Relaxed structures: Pm-3m LaCd(111) on Pbcn BiVO4(010)

2 cells of LaCd(111) on 2 of BiVO4(010), with [10-1] along [001]; the film is strained by +4.8% and −4.8% in the plane and +0.1% along its normal. The learned potential PET-MAD placed the film on the substrate, for up to three pairs of terminations. DFT then relaxed up to 6 Å on each side of the interface, with the rest of the substrate held and the rest of the film rigid, and the same atoms of each slab alone.

The interface (16 Bi, 12 Cd, 12 La, 64 O and 16 V atoms), relaxed in r2SCAN+rVV10:
120
Lattice="0 5.2567 0 -10.0275 0 0 0 0 50.4" pbc="T T F"
O -6.762 0.197 6.903
O -1.748 0.197 6.903
O -8.287 2.43 6.909
O -3.273 2.43 6.909
V -7.521 1.311 7.858
V -2.508 1.311 7.858
Bi -10.027 3.939 7.878
Bi -5.013 3.939 7.878
O -8.797 0.415 8.776
O -3.784 0.415 8.776
O -6.24 2.207 8.771
O -1.226 2.207 8.771
O -8.829 3.08 9.622
O -3.815 3.08 9.622
O -6.212 4.799 9.62
O -1.198 4.799 9.62
V -7.521 3.944 10.46
V -2.508 3.944 10.46
Bi -5.014 1.316 10.569
Bi 0 1.316 10.569
O -6.806 2.84 11.492
O -1.792 2.84 11.492
O -8.235 5.048 11.494
O -3.222 5.048 11.494
O -5.751 0.214 12.849
O -0.737 0.214 12.849
O -9.29 2.415 12.849
O -4.276 2.415 12.849
Bi -7.521 3.942 13.744
Bi -2.507 3.942 13.744
V -5.014 1.314 13.896
V 0 1.314 13.896
O -8.749 0.438 14.752
O -3.735 0.438 14.752
O -6.293 2.19 14.752
O -1.279 2.19 14.752
O -8.749 3.066 15.562
O -3.735 3.066 15.562
O -6.293 4.819 15.562
O -1.279 4.819 15.562
V -5.014 3.942 16.417
V 0 3.942 16.417
Bi -7.521 1.314 16.57
Bi -2.507 1.314 16.57
O -5.751 2.842 17.465
O -0.737 2.842 17.465
O -9.29 5.043 17.465
O -4.276 5.043 17.465
O -6.783 0.214 18.811
O -1.769 0.214 18.811
O -8.258 2.415 18.811
O -3.244 2.415 18.811
Bi -5.014 3.942 19.706
Bi 0 3.942 19.706
V -7.521 1.314 19.859
V -2.507 1.314 19.859
O -8.799 0.438 20.715
O -3.786 0.438 20.715
O -6.242 2.19 20.715
O -1.228 2.19 20.715
O -8.799 3.066 21.524
O -3.786 3.066 21.524
O -6.242 4.819 21.524
O -1.228 4.819 21.524
V -7.521 3.942 22.38
V -2.507 3.942 22.38
Bi -5.014 1.314 22.532
Bi 0 1.314 22.532
O -6.783 2.842 23.427
O -1.769 2.842 23.427
O -8.258 5.043 23.427
O -3.244 5.043 23.427
O -5.705 0.172 24.801
O -0.825 0.294 24.823
O -9.193 2.322 24.813
O -4.336 2.471 24.801
Bi -7.483 3.807 25.631
Bi -2.546 4.073 25.622
V -5.019 1.32 25.817
V -10.021 1.313 25.892
O -8.812 0.211 26.723
O -3.71 0.554 26.711
O -6.314 2.077 26.732
O -1.229 2.396 26.705
O -8.742 2.842 27.41
O -1.299 5.009 27.435
O -3.695 3.22 27.642
O -6.348 4.665 27.639
V -10.024 3.933 28.03
Bi -7.626 1.152 28.444
Bi -2.413 1.463 28.411
V -5.013 3.962 28.53
O -0.788 2.885 29.288
O -9.206 4.942 29.298
O -4.409 5.219 29.544
O -5.61 2.763 29.616
La -9.979 3.867 31.164
La -4.984 1.332 31.275
Cd -8.232 1.279 32.669
Cd -3.183 3.914 32.727
La -1.448 1.303 33.763
La -6.511 3.915 33.796
Cd -4.7 1.277 34.786
Cd -9.725 3.936 34.757
La -7.964 1.299 35.99
La -2.962 3.919 35.997
Cd -1.17 1.292 37.087
Cd -6.184 3.92 37.087
La -4.512 1.292 38.216
La -9.526 3.92 38.216
Cd -7.785 1.292 39.328
Cd -2.771 3.92 39.328
La -1.033 1.285 40.366
La -6.047 3.913 40.366
Cd -4.335 1.28 41.728
Cd -9.349 3.908 41.728
La -7.576 1.278 42.631
La -2.562 3.906 42.631
Cd -0.724 1.279 43.487
Cd -5.738 3.907 43.487

The strained slab of Pm-3m LaCd(111) alone (12 Cd and 12 La atoms), relaxed in r2SCAN+rVV10:
24
Lattice="0 5.2567 0 -10.0275 0 0 0 0 25.6" pbc="T T F"
La -5.234 1.284 6.894
La -0.222 3.912 6.895
Cd -8.468 1.284 7.768
Cd -3.456 3.913 7.771
La -1.601 1.288 8.946
La -6.619 3.916 8.947
Cd -4.809 1.289 10.109
Cd -9.825 3.917 10.11
La -8.018 1.29 11.154
La -3.005 3.919 11.154
Cd -1.208 1.291 12.297
Cd -6.222 3.919 12.297
La -4.551 1.291 13.426
La -9.564 3.919 13.426
Cd -7.824 1.291 14.538
Cd -2.81 3.92 14.538
La -1.072 1.284 15.576
La -6.085 3.912 15.576
Cd -4.373 1.279 16.938
Cd -9.387 3.908 16.938
La -7.614 1.277 17.841
La -2.6 3.905 17.841
Cd -0.763 1.278 18.697
Cd -5.776 3.907 18.697

The interface (16 Bi, 12 Cd, 12 La, 64 O and 16 V atoms), relaxed in r2SCAN+rVV10:
120
Lattice="0 5.2567 0 -10.0275 0 0 0 0 50.4" pbc="T T F"
O -6.762 0.197 7.183
O -1.748 0.197 7.183
O -8.287 2.43 7.19
O -3.273 2.43 7.19
V -7.521 1.311 8.139
V -2.508 1.311 8.139
Bi -10.027 3.939 8.158
Bi -5.013 3.939 8.158
O -8.797 0.415 9.057
O -3.784 0.415 9.057
O -6.24 2.207 9.052
O -1.226 2.207 9.052
O -8.829 3.08 9.903
O -3.815 3.08 9.903
O -6.212 4.799 9.9
O -1.198 4.799 9.9
V -7.521 3.944 10.74
V -2.508 3.944 10.74
Bi -5.014 1.316 10.85
Bi 0 1.316 10.85
O -6.806 2.84 11.773
O -1.792 2.84 11.773
O -8.235 5.048 11.774
O -3.222 5.048 11.774
O -5.751 0.214 13.129
O -0.737 0.214 13.129
O -9.29 2.415 13.129
O -4.276 2.415 13.129
Bi -7.521 3.942 14.024
Bi -2.507 3.942 14.024
V -5.014 1.314 14.177
V 0 1.314 14.177
O -8.749 0.438 15.033
O -3.735 0.438 15.033
O -6.293 2.19 15.033
O -1.279 2.19 15.033
O -8.749 3.066 15.842
O -3.735 3.066 15.842
O -6.293 4.819 15.842
O -1.279 4.819 15.842
V -5.014 3.942 16.698
V 0 3.942 16.698
Bi -7.521 1.314 16.85
Bi -2.507 1.314 16.85
O -5.751 2.842 17.745
O -0.737 2.842 17.745
O -9.29 5.043 17.745
O -4.276 5.043 17.745
O -6.783 0.214 19.092
O -1.769 0.214 19.092
O -8.258 2.415 19.092
O -3.244 2.415 19.092
Bi -5.014 3.942 19.987
Bi 0 3.942 19.987
V -7.521 1.314 20.139
V -2.507 1.314 20.139
O -8.799 0.438 20.995
O -3.786 0.438 20.995
O -6.242 2.19 20.995
O -1.228 2.19 20.995
O -8.799 3.066 21.804
O -3.786 3.066 21.804
O -6.242 4.819 21.804
O -1.228 4.819 21.804
V -7.521 3.942 22.66
V -2.507 3.942 22.66
Bi -5.014 1.314 22.813
Bi 0 1.314 22.813
O -6.783 2.842 23.708
O -1.769 2.842 23.708
O -8.258 5.043 23.708
O -3.244 5.043 23.708
O -5.779 0.194 25.063
O -0.793 0.268 25.082
O -9.226 2.381 25.096
O -4.296 2.432 25.069
Bi -7.502 3.88 25.92
Bi -2.518 3.985 25.897
V -10.018 1.313 26.137
V -5.035 1.308 26.082
O -8.745 0.36 26.989
O -3.759 0.447 26.955
O -6.307 2.122 27.005
O -1.214 2.295 27.007
O -1.288 4.898 27.719
O -8.735 3.002 27.806
O -3.691 3.153 27.845
O -6.347 4.701 27.902
V -0.007 3.965 28.529
Bi -7.557 1.231 28.712
Bi -2.499 1.347 28.655
V -4.97 3.976 28.733
O -9.274 5.108 29.629
O -4.323 5.229 29.737
O -5.548 2.749 29.842
O -0.754 3.016 29.778
La -4.893 1.29 31.625
Cd -6.794 3.886 31.561
Cd -1.734 1.704 31.66
La -9.951 4.269 31.703
Cd -8.233 1.622 33.288
Cd -3.242 3.937 33.355
La -6.419 4.155 34.603
La -1.373 1.418 34.659
Cd -4.601 1.521 35.32
Cd -9.621 4.059 35.401
La -7.933 1.471 36.776
La -2.919 4.099 36.776
Cd -1.248 1.471 37.904
Cd -6.261 4.099 37.904
La -4.447 1.464 38.986
La -9.461 4.092 38.986
Cd -7.661 1.465 40.114
Cd -2.648 4.093 40.114
La -0.844 1.452 41.263
La -5.857 4.081 41.263
Cd -4.01 1.447 42.31
Cd -9.024 4.075 42.31
La -7.239 1.437 43.297
La -2.225 4.065 43.297

The strained slab of Pm-3m LaCd(111) alone (12 Cd and 12 La atoms), relaxed in r2SCAN+rVV10:
24
Lattice="0 5.2567 0 -10.0275 0 0 0 0 25.6" pbc="T T F"
Cd -1.768 1.476 6.861
Cd -6.786 4.086 6.868
La -4.944 1.459 7.696
La -9.965 4.104 7.702
Cd -8.18 1.473 8.641
Cd -3.174 4.089 8.659
La -1.443 1.465 10.02
La -6.467 4.104 10.022
Cd -4.704 1.473 10.993
Cd -9.723 4.095 11.002
La -7.973 1.471 12.174
La -2.96 4.099 12.174
Cd -1.288 1.471 13.303
Cd -6.302 4.099 13.303
La -4.488 1.464 14.384
La -9.502 4.092 14.384
Cd -7.702 1.465 15.512
Cd -2.688 4.093 15.512
La -0.884 1.452 16.661
La -5.898 4.081 16.661
Cd -4.051 1.447 17.708
Cd -9.065 4.075 17.708
La -7.28 1.437 18.695
La -2.266 4.065 18.695
